Relaxed surfaces of TaMnSb (I4/mmm)

Miller indices refer to the conventional cell with roughly a = 4.1 Å, c = 14.1 Å. A slab's termination, or an adsorbate's site, needn't be the most stable one. Unless it was free, the lattice is the bulk crystal's, which may come from another functional.

A (001) slab (4 Mn, 4 Sb and 4 Ta atoms, net moment 15.5 μB), relaxed in r2SCAN:
12
Lattice="4.0695 0 0 0 4.0695 0 0 0 26.2166" pbc="T T F"
Sb 0 0 7.374
Mn 2.035 2.035 7.603
Ta 2.035 0 9.597
Ta 0 2.035 9.597
Sb 0 0 11.73
Mn 2.035 2.035 11.699
Mn 0 0 14.518
Sb 2.035 2.035 14.486
Ta 2.035 0 16.62
Ta 0 2.035 16.62
Mn 0 0 18.614
Sb 2.035 2.035 18.842

A (112) slab (8 Mn, 8 Sb and 8 Ta atoms, net moment 32.3 μB), relaxed in r2SCAN:
24
Lattice="5.7551 0 0 0 7.6018 0 0 0 23.9536" pbc="T T F"
Sb 2.878 0.702 7.234
Mn 0 0.822 7.514
Ta 1.458 5.998 8.158
Ta 4.297 5.998 8.158
Sb 0 3.532 8.285
Mn 2.878 3.471 8.404
Mn 2.878 7.44 10.098
Sb 0 7.426 10.214
Ta 1.433 4.894 10.646
Ta 4.322 4.894 10.646
Mn 0 2.419 11.116
Sb 2.878 2.381 11.133
Mn 0 6.249 12.838
Sb 2.878 6.287 12.82
Ta 1.433 3.774 13.308
Ta 4.322 3.774 13.308
Sb 0 1.242 13.739
Mn 2.878 1.228 13.855
Mn 2.878 5.197 15.55
Sb 0 5.136 15.668
Ta 1.458 2.67 15.796
Ta 4.297 2.67 15.796
Mn 0 0.245 16.44
Sb 2.878 0.364 16.72

A (312) slab (18 Mn, 18 Sb and 18 Ta atoms, net moment 69.1 μB), relaxed in r2SCAN:
54
Lattice="7.6018 0 0 3.2448 12.1087 0 0 0 25.5324" pbc="T T F"
Sb 6.053 9.153 7.435
Mn 0.968 2.944 7.61
Sb 3.572 4.056 7.814
Ta 7.113 0.511 8.031
Ta 4.882 6.605 8.063
Mn 8.724 10.024 8.112
Sb 7.397 5.424 8.623
Mn 5.162 11.453 8.73
Ta 5.983 2.942 8.94
Sb 4.491 0.38 9.074
Ta 3.761 8.953 9.108
Mn 2.388 6.3 9.209
Mn 6.32 7.78 9.972
Sb 0.925 1.701 10.114
Ta 4.911 5.175 10.323
Ta 10.274 11.249 10.313
Mn 3.466 2.68 10.377
Sb 8.867 8.615 10.517
Mn 7.406 4.117 11.206
Sb 5.228 10.085 11.314
Ta 5.947 1.543 11.405
Ta 3.81 7.495 11.559
Mn 7.78 11.061 11.67
Sb 2.371 4.951 11.778
Mn 0.847 0.309 12.532
Sb 6.334 6.378 12.575
Ta 4.879 3.807 12.766
Ta 2.7 9.861 12.766
Sb 3.424 1.236 12.957
Mn 8.911 7.305 13.001
Sb 7.387 2.663 13.755
Mn 5.222 8.661 13.862
Ta 5.947 0.119 13.973
Ta 3.81 6.071 14.127
Sb 7.774 9.637 14.219
Mn 2.351 3.497 14.327
Sb 4.136 11.108 15.015
Ta 4.847 2.439 15.209
Mn 6.291 4.934 15.155
Ta 2.728 8.474 15.219
Sb 8.833 5.913 15.418
Mn 6.683 11.943 15.561
Mn 7.369 1.314 16.324
Ta 9.241 10.77 16.425
Sb 5.266 7.234 16.459
Ta 3.774 4.672 16.592
Mn 7.84 8.269 16.803
Sb 2.36 2.19 16.91
Mn 4.278 9.699 17.42
Ta 4.875 1.009 17.469
Ta 2.645 7.103 17.501
Sb 6.185 3.557 17.719
Mn 8.789 4.669 17.922
Sb 6.949 10.57 18.097

A (215) slab (14 Mn, 14 Sb and 14 Ta atoms, net moment 53.1 μB), relaxed in r2SCAN with the first 15 atoms held:
42
Lattice="9.0996 0 0 -4.5498 8.379 0 0 0 25.2316" pbc="T T F"
Sb 1.82 3.774 10.873
Mn -1.82 7.098 10.89
Ta 3.64 1.482 11.271
Mn 4.55 4.245 11.651
Sb 0.91 7.57 11.669
Ta 6.37 1.976 12.035
Sb -1.82 4.762 12.401
Mn 3.64 8.087 12.418
Ta 0 2.471 12.799
Sb 1.82 0.179 13.197
Mn 0.91 5.234 13.179
Ta 2.73 2.965 13.563
Mn 4.55 0.696 13.947
Sb 3.64 5.75 13.929
Ta 5.46 3.459 14.327
Sb 0.079 1.76 7.68
Ta 3.758 7.444 7.755
Mn 5.478 5.244 7.937
Sb -0.839 5.779 8.415
Ta -2.726 7.917 8.462
Mn 2.704 2.173 8.608
Ta 4.589 0.021 9.092
Sb 5.447 2.743 9.216
Mn 1.828 6.145 9.24
Ta 7.333 0.53 9.777
Mn -0.916 3.353 9.974
Sb 4.53 6.575 10.28
Ta 0.879 1.011 10.55
Sb 7.258 1.156 14.744
Mn -2.793 6.2 14.656
Ta -0.905 3.964 14.995
Sb 0.21 6.739 15.5
Mn 0.787 1.76 15.64
Ta 1.773 4.433 15.833
Mn -1.805 8.288 15.983
Mn 2.85 7.157 16.219
Sb 3.649 2.29 16.47
Ta 4.579 4.924 16.489
Mn 6.453 2.832 16.918
Ta -1.847 5.493 17.01
Sb -3.855 7.512 17.469
Sb -0.077 3.378 17.803

A (101) slab (12 Mn, 12 Sb and 12 Ta atoms, net moment 45 μB), relaxed in r2SCAN with the first 14 atoms held:
36
Lattice="7.6018 0 0 2.1785 7.8419 0 0 0 26.6278" pbc="T T F"
Mn 4.556 2.958 11.359
Mn 5.646 6.879 11.359
Ta 5.968 0.454 11.946
Ta 7.057 4.375 11.946
Mn 0.867 1.871 12.534
Mn 1.956 5.792 12.534
Sb 3.442 1.156 13.307
Sb 4.532 5.076 13.307
Ta 5.968 2.566 13.901
Ta 7.057 6.487 13.901
Sb 7.404 0.055 14.496
Sb 8.494 3.976 14.496
Mn 3.467 3.26 15.269
Mn 4.556 7.181 15.269
Mn 6.992 6.502 7.533
Ta 7.082 0.054 8.261
Ta 8.222 4.147 8.262
Mn 1.836 1.595 8.604
Mn 3.005 5.507 8.657
Sb 4.54 0.903 9.287
Sb 5.614 4.721 9.289
Ta 7.038 2.269 10.039
Ta 8.154 6.181 10.083
Sb 2.003 3.657 10.66
Sb 3.097 7.597 10.657
Ta 4.897 0.745 15.779
Ta 5.996 4.672 15.809
Mn 7.339 2.094 16.542
Mn 8.556 6.178 16.517
Sb 2.34 1.252 17.378
Mn 1.772 3.726 17.367
Sb 3.596 5.513 17.408
Ta 4.797 2.819 17.56
Ta 6.065 6.827 17.633
Sb 6.201 0.412 18.432
Sb 7.114 4.311 18.53

A (114) slab (10 Mn, 10 Sb and 10 Ta atoms, net moment 38.9 μB), relaxed in r2SCAN:
30
Lattice="5.7551 0 0 2.8775 9.09 0 0 0 24.2922" pbc="T T F"
Sb 2.878 0.272 7.252
Mn 5.755 0.33 7.525
Sb 5.755 5.162 7.716
Ta 1.436 2.697 7.912
Ta 4.319 2.697 7.912
Mn 2.878 5.154 7.964
Mn 5.755 7.423 9.534
Sb 2.878 7.423 9.633
Ta 1.452 0.89 9.952
Ta 4.304 0.89 9.952
Mn 5.755 3.496 10.166
Sb 2.878 3.452 10.289
Sb 5.755 5.625 11.876
Mn 2.878 5.672 11.894
Ta 4.316 8.16 12.146
Ta 7.194 8.16 12.146
Mn 2.878 1.558 12.398
Sb 5.755 1.605 12.416
Sb 2.878 3.778 14.003
Mn 5.755 3.734 14.127
Ta 4.304 6.34 14.341
Ta 7.207 6.34 14.341
Sb 5.755 8.897 14.659
Mn 2.878 8.897 14.758
Mn 2.878 2.076 16.329
Ta 1.436 4.532 16.38
Ta 4.319 4.532 16.38
Sb 5.755 2.068 16.576
Mn 5.755 6.9 16.767
Sb 2.878 6.957 17.04

A (323) slab (20 Mn, 20 Sb and 20 Ta atoms, net moment 76.3 μB), relaxed in r2SCAN with the first 21 atoms held:
60
Lattice="9.5346 0 0 0.0183 11.1368 0 0 0 25.9694" pbc="T T F"
Ta 9.1 1.116 11.339
Mn 4.165 3.119 11.284
Mn 4.519 10.25 11.393
Sb 5.922 5.33 11.839
Sb 6.218 1.358 11.935
Ta 1.303 3.344 11.887
Ta 3.04 5.571 12.436
Mn 7.639 7.574 12.382
Mn 7.975 3.568 12.49
Sb 9.395 9.785 12.937
Sb 0.157 5.813 13.033
Ta 4.776 7.799 12.985
Mn 1.56 0.893 13.479
Ta 6.513 10.027 13.533
Mn 1.914 8.024 13.588
Sb 3.316 3.103 14.034
Ta 8.232 1.117 14.082
Sb 3.631 10.268 14.13
Ta 0.434 3.345 14.631
Mn 5.033 5.348 14.577
Mn 5.37 1.342 14.685
Sb 1.529 10.223 7.247
Ta 5.699 7.158 7.873
Mn 3.417 0.944 8.162
Mn 3.256 8.25 8.215
Sb 4.996 3.336 8.354
Sb 5.542 10.154 8.419
Ta 8.424 10.278 8.353
Ta 0.57 1.26 8.795
Mn 7.109 1.475 9.16
Ta 2.339 3.465 9.342
Mn 6.82 5.265 9.27
Sb 8.431 7.604 9.342
Sb 8.952 3.661 9.589
Ta 4.036 5.762 9.629
Mn 0.794 9.796 10.061
Mn 1.088 5.873 10.21
Ta 5.657 7.894 10.352
Sb 2.485 0.885 10.834
Sb 2.732 8.063 10.915
Ta 7.401 10.066 10.852
Sb 7.054 3.572 15.124
Ta 2.157 5.541 15.093
Sb 6.797 7.534 15.074
Ta 3.875 7.73 15.737
Mn 8.467 9.734 15.719
Mn 8.763 5.809 15.817
Ta 5.599 9.942 16.2
Sb 0.632 0.788 16.414
Sb 1.057 7.996 16.423
Ta 7.253 1.021 16.638
Mn 2.442 2.995 16.795
Mn 2.823 10.194 16.849
Ta 8.974 3.227 17.168
Sb 3.995 5.328 17.447
Sb 4.59 1.126 17.596
Ta 1.123 5.364 17.559
Mn 5.981 7.371 17.704
Mn 6.115 3.505 17.79
Sb 7.964 5.472 18.592
